Relaxed point defects in CdAl4Li2Te8 (C2)

Each is one defect in a periodic cell, named by the atoms that it adds and removes. Nearby atoms may have rearranged, and its site needn't be the most stable one. Unless it was free, the lattice is the bulk crystal's, which may come from another functional.

Te in place of one Li atom (Al16Cd4Li7Te33, charge -1), relaxed in r2SCAN+rVV10:
60
Lattice="-8.91 0 8.8624 -8.8866 0 -8.9011 -0.0117 -11.7583 8.8817" pbc="T T T"
Te -8.791 -1.41 -6.556
Te -9.046 -1.394 -2.524
Te -8.801 -7.266 -2.424
Al -11.244 -2.843 -2.35
Li -6.694 -2.841 -2.406
Te -13.334 -1.318 -2.339
Te -4.313 -1.525 -2.056
Al -8.93 -5.993 -0.189
Te -6.812 -4.36 -0.074
Te -10.989 -4.276 -0.131
Al -13.372 -0.034 -0.09
Cd -8.865 -0.009 -0.085
Al -4.43 -0.146 0.133
Al -11.213 -8.785 2.226
Te -9.338 -6.976 2.172
Al -6.594 -3.014 2.213
Al -15.483 -2.864 2.181
Te -13.4 -1.336 2.16
Te -4.384 -7.473 2.299
Te -13.427 -7.325 2.289
Li -11.217 -2.966 2.314
Te -8.834 -1.574 2.293
Li -2.232 -2.925 2.359
Te -4.529 -1.454 2.361
Te -7.551 -9.035 3.417
Al -8.794 -11.244 4.239
Te -11.312 -10.435 4.226
Te -6.766 -4.635 4.234
Te -15.641 -4.433 4.248
Al -4.433 -5.785 4.339
Al -13.369 -5.671 4.388
Te -11.058 -4.504 4.572
Te -2.183 -4.513 4.556
Te -6.162 -11.004 5.032
Li -11.027 -8.827 6.409
Te -13.404 -7.386 6.414
Te -4.489 -7.438 6.445
Li -6.583 -2.995 6.416
Al -15.639 -8.851 6.511
Li -2.128 -8.86 6.46
Te -8.915 -1.503 6.493
Al -6.674 -8.972 6.585
Te -8.735 -7.35 6.64
Al -11.113 -2.979 6.665
Cd -17.703 -11.638 8.822
Te -11.237 -10.176 8.832
Te -15.391 -10.041 8.827
Cd -13.324 -5.903 8.836
Cd -4.461 -5.834 8.775
Te -2.384 -10.203 8.887
Al -8.842 -6.093 8.903
Te -10.914 -4.395 8.874
Te -6.84 -4.306 8.85
Te -6.505 -10.211 8.98
Al -11.023 -8.796 11.098
Te -8.977 -7.212 11.226
Li -6.824 -8.803 11.291
Te -11.172 -10.454 13.114
Al -8.889 -11.648 13.245
Te -6.598 -10.462 13.381

Te in place of one Li atom (Al16Cd4Li7Te33, charge -3), loosely relaxed in r2SCAN+rVV10:
60
Lattice="-8.91 0 8.8624 -8.8866 0 -8.9011 -0.0117 -11.7583 8.8817" pbc="T T T"
Te -8.788 -1.521 -6.549
Al -11.129 -2.965 -2.636
Te -13.256 -1.507 -2.574
Te -9.009 -1.433 -2.629
Li -6.683 -2.834 -2.403
Te -8.739 -7.444 -2.12
Te -4.413 -1.328 -2.109
Te -10.958 -4.237 -0.392
Al -13.116 -0.425 -0.259
Te -6.756 -4.329 -0.054
Cd -8.826 -0.245 -0.125
Al -8.92 -5.936 0.009
Cd -13.266 -5.807 0.006
Cd -4.47 -6.016 0.092
Al -4.536 -0.009 0.102
Cd -8.858 -11.364 0.228
Te -8.322 -9.151 2.1
Te -13.253 -1.638 2.063
Al -15.486 -2.95 2.211
Al -6.555 -2.999 2.24
Li -11.024 -3.452 2.26
Te -4.535 -1.381 2.31
Al -10.835 -8.549 2.38
Te -4.551 -7.678 2.363
Te -13.367 -7.339 2.387
Te -9.715 -6.053 2.429
Li -2.276 -2.898 2.392
Te -8.858 -1.671 2.361
Al -8.731 -11.033 3.908
Te -11.225 -10.32 4.321
Al -4.393 -5.891 4.343
Te -6.639 -4.597 4.282
Te -15.727 -4.501 4.296
Te -2.083 -4.721 4.355
Al -13.445 -5.7 4.476
Te -11.273 -4.34 4.847
Te -6.35 -10.666 4.905
Li -10.984 -8.853 6.539
Li -2.156 -8.936 6.548
Te -13.392 -7.445 6.49
Te -8.77 -7.261 6.548
Li -6.669 -2.966 6.488
Al -15.552 -8.998 6.605
Te -4.475 -7.413 6.551
Al -6.713 -8.885 6.681
Te -8.997 -1.43 6.674
Al -11.259 -2.823 6.906
Te -15.052 -10.482 8.669
Te -11.153 -10.37 8.841
Al -8.916 -6.086 8.856
Te -6.858 -4.384 8.88
Te -6.666 -10.174 9.022
Te -2.552 -10.097 8.995
Te -11.009 -4.419 8.993
Al -11.138 -8.945 11.083
Te -9.075 -7.356 11.109
Li -6.809 -8.76 11.335
Te -11.229 -10.508 13.163
Al -8.954 -11.734 13.331
Te -6.677 -10.484 13.375

Te in place of one Li atom (Al16Cd4Li7Te33, charge +2, atomic moments summing to 0.6 μB), relaxed in r2SCAN+rVV10:
60
Lattice="-8.91 0 8.8624 -8.8866 0 -8.9011 -0.0117 -11.7583 8.8817" pbc="T T T"
Te -8.84 -1.587 -6.603
Li -6.56 -3.02 -2.46
Te -8.89 -1.532 -2.391
Te -8.793 -7.276 -2.342
Al -11.202 -2.879 -2.294
Te -13.284 -1.351 -2.344
Te -4.427 -1.333 -2.281
Al -8.924 -5.95 -0.157
Te -11.003 -4.288 -0.05
Te -6.818 -4.343 -0.042
Al -13.412 -0.149 -0.044
Al -4.452 -0.149 0.023
Cd -8.874 -0.008 -0.008
Al -11.175 -8.956 2.197
Al -15.487 -2.996 2.198
Al -6.568 -2.929 2.194
Te -13.476 -1.376 2.24
Te -13.326 -7.426 2.3
Te -4.157 -7.291 2.316
Te -9.41 -6.985 2.257
Te -8.842 -1.584 2.329
Te -4.524 -1.367 2.299
Li -2.338 -2.98 2.377
Li -11.254 -2.926 2.356
Te -6.884 -8.019 3.276
Te -15.681 -4.618 4.217
Te -6.69 -4.581 4.215
Te -11.181 -10.458 4.285
Al -8.949 -11.734 4.353
Al -13.371 -5.763 4.393
Al -4.339 -5.668 4.485
Te -6.546 -10.543 4.628
Te -11.11 -4.506 4.565
Te -2.056 -4.514 4.613
Li -2.091 -8.875 6.444
Te -13.391 -7.487 6.419
Li -11.002 -8.848 6.469
Te -4.466 -7.454 6.471
Te -8.803 -7.271 6.541
Li -6.593 -2.977 6.468
Te -8.952 -1.545 6.499
Al -15.658 -8.882 6.603
Al -11.241 -2.883 6.582
Al -6.735 -8.827 6.714
Cd -13.364 -5.851 8.67
Cd -17.707 -11.718 8.824
Te -11.286 -10.274 8.811
Te -2.356 -10.257 8.838
Al -8.944 -6.007 8.813
Cd -4.459 -5.883 8.829
Te -6.841 -4.366 8.835
Te -11.015 -4.308 8.816
Te -6.532 -10.197 8.943
Te -15.404 -10.111 8.924
Al -10.956 -9.012 11.074
Te -9.116 -7.191 11.126
Li -6.862 -8.764 11.323
Te -11.209 -10.517 13.141
Al -8.886 -11.668 13.289
Te -6.618 -10.446 13.439

Te in place of one Li atom (Al16Cd4Li7Te33, charge -2, atomic moments summing to 0.5 μB), loosely relaxed in r2SCAN+rVV10:
60
Lattice="-8.91 0 8.8624 -8.8866 0 -8.9011 -0.0117 -11.7583 8.8817" pbc="T T T"
Te -8.759 -1.419 -6.55
Te -8.983 -1.453 -2.597
Al -11.092 -2.955 -2.495
Te -13.213 -1.478 -2.503
Li -6.702 -2.895 -2.392
Te -4.432 -1.366 -2.169
Te -8.774 -7.377 -2.112
Te -10.979 -4.23 -0.212
Al -13.142 -0.391 -0.183
Cd -8.849 -0.206 -0.146
Al -8.931 -5.918 0.049
Cd -13.299 -5.808 0.034
Te -6.762 -4.343 -0.012
Cd -4.456 -6.003 0.109
Al -4.53 -0.067 0.061
Te -8.229 -8.978 1.888
Al -10.892 -8.672 2.246
Al -15.485 -2.926 2.236
Te -13.306 -1.525 2.164
Te -13.378 -7.421 2.348
Al -6.541 -2.978 2.256
Te -8.834 -1.629 2.337
Te -4.52 -1.364 2.311
Te -4.528 -7.65 2.384
Li -11.117 -3.217 2.359
Te -9.616 -6.281 2.519
Li -2.241 -2.87 2.469
Al -8.615 -10.842 3.733
Te -11.111 -10.328 4.266
Te -6.638 -4.576 4.296
Te -15.744 -4.532 4.279
Al -4.39 -5.869 4.373
Al -13.488 -5.788 4.448
Te -2.083 -4.694 4.466
Te -11.288 -4.466 4.787
Te -6.329 -10.58 4.873
Li -2.164 -8.88 6.519
Li -10.995 -8.844 6.511
Te -13.427 -7.473 6.519
Li -6.576 -2.987 6.504
Te -9.01 -1.608 6.501
Te -4.484 -7.388 6.581
Te -8.782 -7.245 6.59
Al -15.619 -8.971 6.65
Al -6.72 -8.85 6.701
Al -11.317 -2.918 6.835
Te -15.208 -10.553 8.694
Cd -0.038 -11.706 8.83
Te -11.198 -10.33 8.848
Te -2.474 -10.198 8.91
Al -8.913 -6.058 8.893
Te -6.856 -4.347 8.905
Te -6.636 -10.195 9.005
Te -11.008 -4.384 9.009
Al -11.119 -8.912 11.097
Te -9.063 -7.322 11.149
Li -6.834 -8.808 11.333
Te -11.214 -10.486 13.172
Al -8.941 -11.705 13.292
Te -6.662 -10.479 13.433

Te in place of one Al atom (Al15Cd4Li8Te33, charge +3), relaxed in r2SCAN+rVV10:
60
Lattice="-8.91 0 8.8624 -8.8866 0 -8.9011 -0.0117 -11.7583 8.8817" pbc="T T T"
Te -8.946 -1.704 -6.585
Al -8.751 -0.037 -4.567
Li -6.51 -2.989 -2.412
Te -8.898 -1.608 -2.416
Te -4.268 -1.425 -2.369
Te -8.831 -7.139 -2.281
Al -11.223 -2.922 -2.191
Te -13.23 -1.288 -2.248
Cd -4.509 -5.863 -0.053
Al -4.252 -0.215 -0.103
Cd -8.982 -0.052 -0.073
Al -8.9 -5.974 0.035
Te -6.833 -4.28 -0.03
Cd -13.355 -5.866 0.065
Te -11.014 -4.285 0.086
Al -10.932 -8.883 2.222
Al -15.595 -3.046 2.207
Al -6.623 -2.851 2.172
Te -13.222 -7.521 2.339
Te -4.409 -7.405 2.315
Te -8.946 -7.231 2.301
Te -8.896 -1.492 2.342
Te -4.663 -1.136 2.279
Li -6.757 -8.857 2.393
Te -13.682 -1.199 2.372
Li -11.213 -2.894 2.505
Li -2.536 -2.878 2.629
Te -6.781 -4.43 4.217
Te -6.231 -10.889 4.27
Te -10.965 -10.445 4.297
Al -4.545 -5.659 4.284
Te -15.552 -4.61 4.273
Al -13.346 -5.939 4.46
Te -2.207 -4.656 4.739
Te -10.965 -4.745 4.843
Te -9.215 -6.69 6.23
Te -4.483 -7.314 6.446
Li -6.496 -2.898 6.442
Li -11.025 -8.813 6.465
Te -6.88 -8.841 6.529
Li -2.06 -8.832 6.463
Te -13.441 -7.524 6.539
Te -8.903 -1.561 6.475
Al -15.766 -8.805 6.606
Al -11.128 -2.933 6.787
Te -2.293 -10.211 8.836
Al -9.052 -5.833 8.774
Te -6.824 -4.325 8.8
Al -13.407 -11.753 8.865
Te -6.461 -10.373 8.865
Te -15.51 -10.156 8.871
Te -11.27 -10.156 8.872
Cd -8.867 -0.073 8.864
Te -11.114 -4.222 9.052
Te -8.938 -7.235 10.941
Al -11.023 -8.757 11.112
Li -6.764 -8.822 11.261
Te -11.214 -10.378 13.131
Al -8.936 -11.588 13.309
Te -6.657 -10.398 13.481

Te in place of one Al atom (Al15Cd4Li8Te33, charge +2, atomic moments summing to 0.6 μB), relaxed in r2SCAN+rVV10:
60
Lattice="-8.91 0 8.8624 -8.8866 0 -8.9011 -0.0117 -11.7583 8.8817" pbc="T T T"
Te -8.908 -1.642 -6.586
Li -6.525 -2.986 -2.42
Te -8.908 -1.581 -2.41
Te -8.823 -7.166 -2.28
Te -4.322 -1.384 -2.297
Te -13.239 -1.31 -2.285
Al -11.212 -2.92 -2.241
Al -8.896 -5.969 0.021
Cd -4.486 -5.864 -0.047
Te -10.984 -4.266 0.042
Te -6.82 -4.285 -0.017
Al -4.317 -0.221 -0.001
Al -13.386 -0.066 -0.021
Cd -8.988 -0.078 -0.031
Cd -13.327 -5.833 0.055
Al -10.971 -8.85 2.222
Al -15.556 -3.01 2.201
Al -6.619 -2.889 2.217
Te -13.252 -7.477 2.335
Te -4.405 -7.405 2.321
Te -8.965 -7.22 2.289
Te -13.602 -1.259 2.327
Li -6.771 -8.83 2.368
Te -8.899 -1.538 2.371
Te -4.606 -1.251 2.355
Li -11.273 -2.907 2.482
Li -2.452 -2.921 2.501
Al -8.832 -11.737 4.344
Te -11.061 -10.437 4.276
Al -4.472 -5.647 4.296
Te -15.611 -4.593 4.253
Te -6.755 -4.486 4.253
Te -6.371 -10.732 4.359
Al -13.351 -5.839 4.43
Te -11.024 -4.645 4.683
Te -2.142 -4.594 4.654
Te -9.074 -6.868 6.312
Li -2.048 -8.868 6.47
Li -11.036 -8.833 6.463
Te -13.43 -7.474 6.503
Te -4.357 -7.26 6.45
Li -6.531 -2.904 6.453
Te -8.939 -1.551 6.479
Al -15.729 -8.804 6.603
Te -6.826 -8.804 6.593
Al -11.182 -2.94 6.67
Al -8.991 -5.912 8.789
Te -6.822 -4.331 8.813
Cd -8.891 -0.034 8.85
Te -15.485 -10.178 8.856
Te -11.284 -10.187 8.862
Te -2.343 -10.213 8.86
Te -11.057 -4.265 8.934
Te -6.512 -10.416 9.029
Te -8.978 -7.229 11.011
Al -11.041 -8.791 11.103
Li -6.782 -8.793 11.299
Te -11.228 -10.404 13.129
Al -8.939 -11.601 13.309
Te -6.657 -10.405 13.476

Li in place of one Te atom (Al16Cd4Li9Te31, charge +1), relaxed in r2SCAN+rVV10:
60
Lattice="-8.91 0 8.8624 -8.8866 0 -8.9011 -0.0117 -11.7583 8.8817" pbc="T T T"
Te -8.806 -1.578 -6.477
Li -6.643 -2.944 -2.379
Te -8.787 -7.26 -2.274
Te -9.08 -1.551 -2.286
Te -4.372 -1.395 -2.336
Al -11.573 -2.505 -1.817
Al -12.975 -0.586 -0.264
Al -4.41 -0.149 -0.075
Al -8.93 -6.019 0.001
Cd -13.324 -5.898 0.017
Cd -4.468 -5.889 0.04
Te -6.847 -4.348 0
Cd -17.691 -0.016 0.017
Te -11.008 -4.311 0.126
Te -4.469 -1.581 2.113
Li -6.696 -9.024 2.238
Al -11.031 -8.825 2.227
Te -8.92 -7.347 2.244
Te -13.39 -1.368 2.213
Al -15.426 -2.961 2.275
Al -6.656 -3.006 2.262
Te -8.851 -1.537 2.342
Te -13.285 -7.449 2.385
Te -4.419 -7.388 2.432
Li -2.199 -3.103 2.466
Li -11.226 -2.985 2.511
Te -15.639 -4.575 4.292
Te -6.889 -4.579 4.302
Li -4.465 -0.032 4.322
Te -11.072 -10.325 4.383
Al -8.858 -11.702 4.503
Al -13.346 -5.765 4.465
Al -4.562 -5.705 4.536
Te -6.593 -10.473 4.597
Te -11.024 -4.642 4.624
Te -2.551 -4.126 4.953
Li -2.097 -8.852 6.52
Te -13.409 -7.45 6.536
Te -4.482 -7.437 6.546
Li -6.734 -3.044 6.49
Te -9.001 -1.547 6.522
Al -6.727 -8.854 6.628
Li -10.992 -8.762 6.615
Te -8.759 -7.251 6.611
Al -11.243 -2.997 6.616
Al -15.65 -8.863 6.672
Te -15.178 -10.524 8.685
Cd -8.818 -11.69 8.886
Te -11.243 -10.27 8.882
Te -2.317 -10.267 8.916
Te -6.456 -10.194 8.907
Al -8.901 -6.025 8.882
Te -10.987 -4.36 8.873
Te -6.798 -4.328 8.91
Al -11.093 -8.84 11.143
Li -6.838 -8.713 11.209
Te -9.078 -7.186 11.194
Te -11.258 -10.439 13.185
Al -9 -11.675 13.312
Te -6.763 -10.34 13.398

Li in place of one Te atom (Al16Cd4Li9Te31, charge +3), loosely relaxed in r2SCAN+rVV10:
60
Lattice="-8.91 0 8.8624 -8.8866 0 -8.9011 -0.0117 -11.7583 8.8817" pbc="T T T"
Te -8.845 -1.525 -6.631
Te -8.896 -1.552 -2.492
Al -11.142 -2.981 -2.367
Li -6.488 -2.909 -2.445
Te -4.258 -1.351 -2.386
Te -8.921 -7.374 -2.253
Te -13.286 -1.502 -2.288
Te -6.798 -4.361 -0.163
Al -8.909 -5.987 -0.061
Te -10.982 -4.318 -0.106
Cd -9.386 -0.313 -0.055
Al -13.415 -0.118 -0.076
Cd -13.362 -5.86 -0.004
Al -3.876 -0.491 -0.041
Al -11.057 -8.719 2.14
Al -6.621 -3.058 2.092
Al -15.501 -2.927 2.105
Te -13.426 -7.581 2.199
Te -4.318 -7.437 2.247
Te -8.956 -7.229 2.197
Te -4.557 -1.439 2.2
Te -13.48 -1.326 2.201
Li -6.725 -8.844 2.264
Li -2.276 -2.957 2.252
Li -11.251 -2.889 2.266
Te -8.795 -1.565 2.303
Te -11.063 -10.296 4.218
Al -13.339 -5.855 4.226
Te -6.735 -4.597 4.154
Te -15.547 -4.459 4.209
Al -8.859 -11.625 4.314
Al -4.449 -5.784 4.31
Li -13.449 -11.592 4.438
Te -11.081 -4.587 4.36
Te -2.193 -4.509 4.436
Te -6.542 -10.447 4.552
Al -6.89 -8.401 6.021
Li -2.251 -8.957 6.334
Li -11.06 -8.769 6.418
Te -13.441 -7.422 6.378
Te -8.978 -7.065 6.404
Li -6.608 -3.061 6.368
Al -11.145 -3.026 6.421
Te -8.906 -1.576 6.373
Al -15.675 -8.828 6.481
Te -4.537 -7.382 6.453
Te -15.469 -10.202 8.724
Te -11.379 -10.179 8.73
Cd -13.331 -5.902 8.747
Te -10.984 -4.327 8.742
Cd -8.864 -0.036 8.725
Te -2.339 -10.194 8.809
Al -8.896 -5.996 8.782
Te -6.834 -4.322 8.785
Te -8.701 -7.663 10.738
Al -10.983 -8.858 11.018
Te -11.259 -10.499 13.001
Li -8.837 -6.134 13.025
Al -8.937 -11.606 13.24
Te -6.833 -10.129 13.16

Li in place of one Te atom (Al16Cd4Li9Te31, charge -1), relaxed in r2SCAN+rVV10:
60
Lattice="-8.91 0 8.8624 -8.8866 0 -8.9011 -0.0117 -11.7583 8.8817" pbc="T T T"
Te -8.843 -1.551 -6.53
Li -13.171 -0.404 -3.456
Al -11.656 -2.824 -2.628
Te -9.047 -1.639 -2.424
Te -8.819 -7.183 -2.271
Li -6.595 -2.921 -2.346
Te -4.321 -1.366 -2.209
Al -13.717 -0.426 -0.495
Te -11.016 -4.209 -0.164
Cd -8.993 -0.055 -0.095
Cd -8.874 -11.716 -0.001
Al -9.005 -5.934 0.007
Cd -4.449 -5.903 0.041
Cd -13.281 -5.83 -0.001
Te -6.816 -4.339 0.076
Al -4.438 -0.119 0.057
Te -13.494 -1.328 2.083
Al -11.071 -8.787 2.305
Te -9.069 -7.138 2.324
Al -6.566 -2.966 2.332
Al -15.462 -2.945 2.261
Li -11.294 -2.94 2.295
Te -4.475 -1.408 2.328
Te -4.407 -7.502 2.364
Te -13.332 -7.409 2.376
Li -2.269 -3.067 2.412
Te -8.814 -1.556 2.366
Li -6.878 -8.741 2.484
Te -15.67 -4.549 4.302
Te -11.092 -10.374 4.399
Al -4.326 -5.788 4.406
Al -8.828 -11.703 4.48
Al -13.374 -5.724 4.464
Te -2.002 -4.739 4.511
Te -6.543 -4.402 4.491
Te -6.562 -10.454 4.578
Te -11.09 -4.504 4.563
Li -2.104 -8.828 6.513
Te -13.417 -7.429 6.519
Te -4.486 -7.435 6.54
Te -8.768 -7.245 6.528
Al -6.73 -8.855 6.622
Al -11.169 -2.94 6.637
Te -8.854 -1.601 6.553
Al -15.716 -8.79 6.741
Li -10.985 -8.807 6.654
Li -5.932 -2.615 6.67
Te -11.437 -10.403 8.821
Al -8.845 -6.033 8.811
Te -6.585 -10.275 8.878
Te -10.958 -4.38 8.853
Te -6.791 -4.303 8.871
Te -2.387 -10.184 8.958
Te -15.52 -10.085 8.988
Al -11.07 -8.96 11.01
Te -8.995 -7.365 11.029
Li -6.766 -8.908 11.28
Te -11.15 -10.442 13.17
Al -8.897 -11.698 13.358
Te -6.613 -10.432 13.579

Li in place of one Te atom (Al16Cd4Li9Te31, charge -3), relaxed in r2SCAN+rVV10:
60
Lattice="-8.91 0 8.8624 -8.8866 0 -8.9011 -0.0117 -11.7583 8.8817" pbc="T T T"
Te -8.761 -1.628 -6.635
Te -4.311 -1.496 -2.351
Te -13.25 -1.4 -2.397
Te -8.854 -7.49 -2.29
Al -11.157 -2.936 -2.324
Li -6.642 -2.852 -2.313
Te -8.977 -1.445 -2.344
Al -8.918 -6.085 -0.084
Te -10.978 -4.367 -0.089
Al -13.176 -0.171 -0.103
Cd -4.463 -5.857 -0.012
Te -6.87 -4.369 -0.003
Al -5.011 -0.542 0.017
Cd -9.082 -11.364 0.082
Al -10.511 -9.735 1.506
Te -9.234 -7.43 2.074
Al -15.474 -3.001 2.157
Te -13.38 -1.469 2.161
Te -8.714 -1.32 2.182
Li -6.826 -8.783 2.33
Te -4.33 -7.435 2.325
Al -6.651 -2.959 2.301
Li -11.019 -2.855 2.28
Te -4.44 -1.663 2.302
Li -2.169 -3.114 2.401
Te -13.325 -7.299 2.49
Li -16.004 -7.254 3.929
Te -11.105 -10.515 3.979
Al -8.87 -11.747 4.338
Te -6.85 -4.638 4.263
Te -15.625 -4.442 4.348
Al -13.295 -5.609 4.414
Al -4.527 -5.791 4.463
Te -10.957 -4.47 4.5
Te -6.664 -10.407 4.551
Te -2.165 -4.675 4.622
Li -11.043 -8.999 6.35
Te -8.961 -7.199 6.335
Li -6.618 -2.949 6.449
Te -4.745 -7.453 6.484
Te -13.368 -7.383 6.475
Al -11.098 -2.89 6.548
Al -15.562 -8.911 6.622
Te -8.91 -1.35 6.598
Li -2.448 -9.041 6.716
Al -7.113 -9.029 6.841
Cd -7.415 -11.301 8.387
Al -8.944 -6.05 8.626
Te -11.032 -10.429 8.812
Te -15.253 -10.276 8.818
Te -6.83 -4.396 8.814
Te -10.967 -4.346 8.797
Cd -4.452 -5.998 8.924
Te -3.873 -9.916 9.008
Li -6.339 -9.049 10.158
Te -8.83 -7.583 10.733
Al -11.05 -8.98 10.981
Te -11.181 -10.408 13.149
Al -8.872 -11.621 13.25
Te -6.635 -10.246 13.282

Li in place of one Te atom (Al16Cd4Li9Te31, charge +2, atomic moments summing to 0.4 μB), relaxed in r2SCAN+rVV10:
60
Lattice="-8.91 0 8.8624 -8.8866 0 -8.9011 -0.0117 -11.7583 8.8817" pbc="T T T"
Te -8.851 -1.517 -6.625
Te -8.894 -1.545 -2.485
Al -11.139 -2.981 -2.377
Li -6.457 -2.896 -2.413
Te -4.282 -1.318 -2.377
Te -8.89 -7.343 -2.258
Te -13.283 -1.498 -2.294
Al -8.893 -5.976 -0.052
Te -10.99 -4.327 -0.116
Te -6.793 -4.349 -0.132
Al -13.442 -0.118 -0.079
Cd -13.368 -5.88 0.008
Al -3.278 -0.89 -0.025
Cd -9.403 -0.34 -0.033
Al -11.047 -8.717 2.1
Al -6.579 -3.029 2.127
Al -15.511 -2.913 2.116
Li -6.74 -8.843 2.22
Te -13.428 -7.574 2.222
Te -4.329 -7.429 2.248
Te -8.953 -7.21 2.206
Li -2.333 -2.911 2.222
Te -4.59 -1.4 2.178
Te -13.475 -1.327 2.198
Li -11.263 -2.916 2.272
Te -8.813 -1.591 2.321
Te -11.058 -10.283 4.205
Al -13.342 -5.849 4.234
Te -6.744 -4.605 4.17
Te -15.545 -4.443 4.227
Al -8.861 -11.624 4.311
Al -4.451 -5.77 4.316
Te -11.077 -4.606 4.362
Te -2.191 -4.498 4.416
Te -6.546 -10.435 4.514
Al -6.876 -8.398 6.001
Li -2.212 -8.928 6.348
Li -11.068 -8.783 6.421
Te -13.448 -7.426 6.385
Te -4.528 -7.377 6.449
Te -8.978 -7.092 6.419
Al -11.212 -2.976 6.378
Li -6.622 -3.044 6.377
Te -8.929 -1.566 6.371
Al -15.677 -8.846 6.491
Cd -0.167 -11.751 8.745
Te -15.534 -10.256 8.713
Te -11.393 -10.187 8.741
Cd -13.326 -5.893 8.746
Te -10.998 -4.315 8.715
Te -2.459 -10.097 8.793
Al -8.918 -5.984 8.782
Te -6.837 -4.324 8.799
Te -8.719 -7.647 10.745
Al -10.996 -8.853 11.024
Te -11.253 -10.481 13.015
Li -8.829 -6.113 13.031
Al -8.937 -11.615 13.237
Te -6.832 -10.134 13.162
Li -4.549 -11.621 13.293

Li in place of one Te atom (Al16Cd4Li9Te31, charge -2, atomic moments summing to 0.4 μB), loosely relaxed in r2SCAN+rVV10:
60
Lattice="-8.91 0 8.8624 -8.8866 0 -8.9011 -0.0117 -11.7583 8.8817" pbc="T T T"
Te -8.758 -1.627 -6.658
Al -8.855 -0.026 -4.545
Te -4.39 -1.464 -2.359
Te -13.233 -1.402 -2.404
Te -8.856 -7.51 -2.296
Al -11.162 -2.96 -2.324
Li -6.661 -2.924 -2.338
Te -8.963 -1.481 -2.342
Al -8.923 -6.113 -0.086
Te -10.983 -4.397 -0.098
Al -13.146 -0.183 -0.111
Te -6.868 -4.406 -0.023
Al -5.006 -0.426 -0.034
Cd -9.045 -11.342 0.074
Al -10.483 -9.737 1.518
Te -9.227 -7.431 2.092
Al -15.464 -2.991 2.127
Te -8.732 -1.32 2.128
Te -4.538 -1.588 2.243
Te -13.369 -1.456 2.163
Li -6.816 -8.786 2.342
Te -4.321 -7.446 2.318
Al -6.687 -2.993 2.259
Li -11.038 -2.883 2.262
Li -2.224 -3.033 2.384
Te -13.282 -7.263 2.513
Li -15.944 -7.233 3.947
Te -11.1 -10.549 3.975
Te -6.873 -4.637 4.249
Te -15.631 -4.439 4.311
Al -4.541 -5.781 4.433
Al -13.286 -5.572 4.43
Te -6.629 -10.471 4.539
Te -10.956 -4.427 4.545
Te -2.187 -4.651 4.583
Li -11.064 -8.999 6.309
Te -8.916 -7.267 6.388
Li -6.637 -2.915 6.414
Te -4.711 -7.452 6.474
Te -13.372 -7.376 6.461
Al -15.558 -8.913 6.624
Al -11.14 -2.858 6.601
Te -8.946 -1.331 6.587
Li -2.413 -9.06 6.701
Al -7.006 -9.046 6.738
Cd -7.707 -11.248 8.495
Al -8.908 -6.045 8.658
Te -10.997 -10.404 8.79
Te -15.22 -10.274 8.82
Cd -13.362 -5.876 8.846
Te -10.965 -4.353 8.817
Te -6.818 -4.377 8.779
Cd -4.476 -5.998 8.934
Te -3.895 -9.853 9.03
Li -6.254 -9.174 10.544
Te -8.776 -7.602 10.749
Al -11.021 -8.958 10.982
Te -11.183 -10.414 13.126
Al -8.881 -11.622 13.227
Te -6.619 -10.291 13.296

Cd in place of one Te atom (Al16Cd5Li8Te31, charge -2), relaxed in r2SCAN+rVV10:
60
Lattice="-8.91 0 8.8624 -8.8866 0 -8.9011 -0.0117 -11.7583 8.8817" pbc="T T T"
Te -8.798 -1.529 -6.469
Li -6.631 -2.808 -2.422
Te -8.804 -7.262 -2.294
Al -11.059 -2.78 -2.282
Te -13.247 -1.365 -2.286
Te -4.334 -1.346 -2.182
Te -8.914 -1.238 -2.156
Te -10.963 -4.299 -0.079
Al -8.884 -5.977 -0.036
Te -6.8 -4.301 -0.031
Al -13.344 -0.123 -0.012
Cd -17.743 -0.018 0.011
Al -4.474 -0.11 0.175
Al -11.026 -8.837 2.188
Te -13.39 -7.545 2.223
Al -15.484 -2.961 2.243
Li -6.773 -8.706 2.327
Te -4.335 -7.346 2.347
Te -9.024 -7.176 2.254
Li -11.281 -2.968 2.303
Al -6.551 -2.948 2.276
Te -13.453 -1.352 2.276
Li -2.228 -2.995 2.352
Te -8.876 -1.701 2.445
Te -4.439 -1.491 2.399
Te -11.168 -10.396 4.261
Al -13.433 -5.843 4.333
Te -15.675 -4.557 4.285
Te -6.628 -4.579 4.278
Al -4.269 -5.632 4.411
Al -8.851 -11.571 4.493
Te -6.641 -10.263 4.503
Te -11.189 -4.563 4.467
Te -1.977 -4.442 4.606
Te -13.408 -7.484 6.436
Te -4.461 -7.341 6.389
Te -8.897 -7.003 6.408
Li -2.154 -8.859 6.517
Li -10.934 -8.826 6.491
Al -11.281 -2.975 6.545
Li -6.56 -2.978 6.48
Te -8.974 -1.608 6.545
Al -15.679 -8.87 6.579
Al -6.846 -8.621 6.61
Cd -6.293 -10.163 8.528
Al -8.935 -6.016 8.781
Cd -13.366 -5.892 8.788
Cd -4.424 -5.905 8.793
Te -11.007 -4.332 8.816
Te -2.291 -10.269 8.894
Te -15.426 -10.199 8.854
Te -11.305 -10.242 8.858
Te -6.815 -4.35 8.889
Cd -8.585 -11.127 9.571
Li -7.027 -9.125 11.102
Al -11.049 -8.841 11.064
Te -9 -7.234 11.074
Te -11.166 -10.427 13.14
Al -8.92 -11.735 13.328
Te -6.646 -10.479 13.45
